Relaxed surfaces of ReSb5S4O28 (P-1)

Miller indices refer to the conventional cell with roughly a = 8.4 Å, b = 4.9 Å, c = 11.5 Å, alpha = 90.1°, beta = 104.1°, gamma = 90.1°. A slab's termination, or an adsorbate's site, needn't be the most stable one. Unless it was free, the lattice is the bulk crystal's, which may come from another functional.

A (001) slab (28 O, 1 Re, 4 S and 5 Sb atoms), relaxed in r2SCAN+rVV10:
38
Lattice="4.8647 0 0 -0.0127 8.427 0 0 0 25.3771" pbc="T T F"
O 0.003 2.739 7.256
O 2.444 7.104 7.341
S -0.002 2.783 8.663
S 2.439 7.042 8.748
O 0.833 1.648 9.247
O 3.457 2.612 9.216
O 0.54 4.095 9.182
O 3.314 5.922 9.264
O 1.032 6.849 9.283
O 2.989 8.33 9.357
Sb 2.415 1.456 10.527
Sb 0.022 5.56 10.559
O 1.647 2.849 11.52
O 3.987 4.211 11.513
O 1.644 5.575 11.529
O 1.499 0.112 11.602
O 4.016 1.242 11.599
O 4.208 7.074 11.606
Re 0 0 12.689
Sb 2.426 4.213 12.689
O 0.644 1.353 13.771
O 3.208 2.852 13.848
O 0.836 7.185 13.778
O 3.353 8.315 13.775
O 0.865 4.216 13.864
O 3.205 5.578 13.857
Sb 4.83 2.867 14.818
Sb 2.437 6.971 14.85
O 1.863 0.097 16.02
O 3.82 1.578 16.094
O 1.537 2.505 16.113
O 4.019 6.779 16.13
O 4.312 4.332 16.195
O 1.395 5.815 16.161
S 2.413 1.385 16.629
S 4.854 5.644 16.714
O 2.408 1.323 18.036
O 4.849 5.688 18.121

A (001) slab (56 O, 2 Re, 8 S and 10 Sb atoms), relaxed in r2SCAN+rVV10 with the first 40 atoms held:
76
Lattice="4.8647 0 0 -0.0127 8.427 0 0 0 36.5722" pbc="T T F"
Re 0 0 12.689
Sb 2.426 4.213 12.689
O 0.649 1.354 13.766
O 3.208 2.85 13.842
O 0.836 7.189 13.782
O 3.354 8.317 13.779
O 0.865 4.218 13.861
O 3.203 5.579 13.86
Sb 4.832 2.866 14.81
Sb 2.437 6.973 14.856
O 1.88 0.095 16.043
O 3.824 1.584 16.085
O 1.538 2.503 16.1
O 4.007 6.763 16.141
O 4.316 4.322 16.181
O 1.388 5.822 16.163
S 2.421 1.397 16.623
S 4.85 5.63 16.708
O 2.423 1.367 18.034
O 4.844 5.649 18.117
O 2.416 4.256 18.538
O 4.847 8.401 18.455
S 2.418 4.225 19.949
S 4.841 8.42 19.864
O 0.523 1.301 20.391
O 0.819 7.286 20.431
O 3.438 8.228 20.409
O 3.301 3.119 20.472
O 1.015 4.038 20.487
O 2.959 5.527 20.529
Sb 2.389 7.077 21.717
Sb 0.007 2.756 21.763
O 1.636 0.043 22.712
O 3.974 1.404 22.711
O 1.631 2.773 22.73
O 4.19 4.268 22.806
O 1.472 5.732 22.793
O 3.99 6.86 22.79
Sb 2.413 1.409 23.884
Re 4.839 5.622 23.884
O 0.002 2.738 7.256
O 2.445 7.104 7.341
S -0.002 2.782 8.663
S 2.439 7.042 8.749
O 0.832 1.647 9.247
O 3.456 2.612 9.217
O 0.54 4.094 9.182
O 3.315 5.922 9.265
O 1.033 6.848 9.283
O 2.989 8.33 9.358
Sb 2.414 1.455 10.527
Sb 0.023 5.56 10.56
O 1.646 2.85 11.518
O 3.987 4.211 11.513
O 1.645 5.576 11.528
O 1.499 0.11 11.602
O 4.015 1.241 11.6
O 4.208 7.072 11.608
O 3.193 0.046 25.044
O 0.823 4.382 24.972
O 3.34 5.512 24.971
O 0.618 6.977 24.964
O 0.852 1.411 25.059
O 3.193 2.773 25.054
Sb 4.816 0.063 26.013
Sb 2.425 4.167 26.045
O 1.837 5.719 27.215
O 4.006 3.976 27.325
O 3.793 7.201 27.289
O 1.511 8.127 27.307
O 4.299 1.528 27.39
O 1.383 3.011 27.355
S 2.387 7.008 27.824
S 4.841 2.84 27.909
O 2.381 6.945 29.231
O 4.837 2.884 29.316
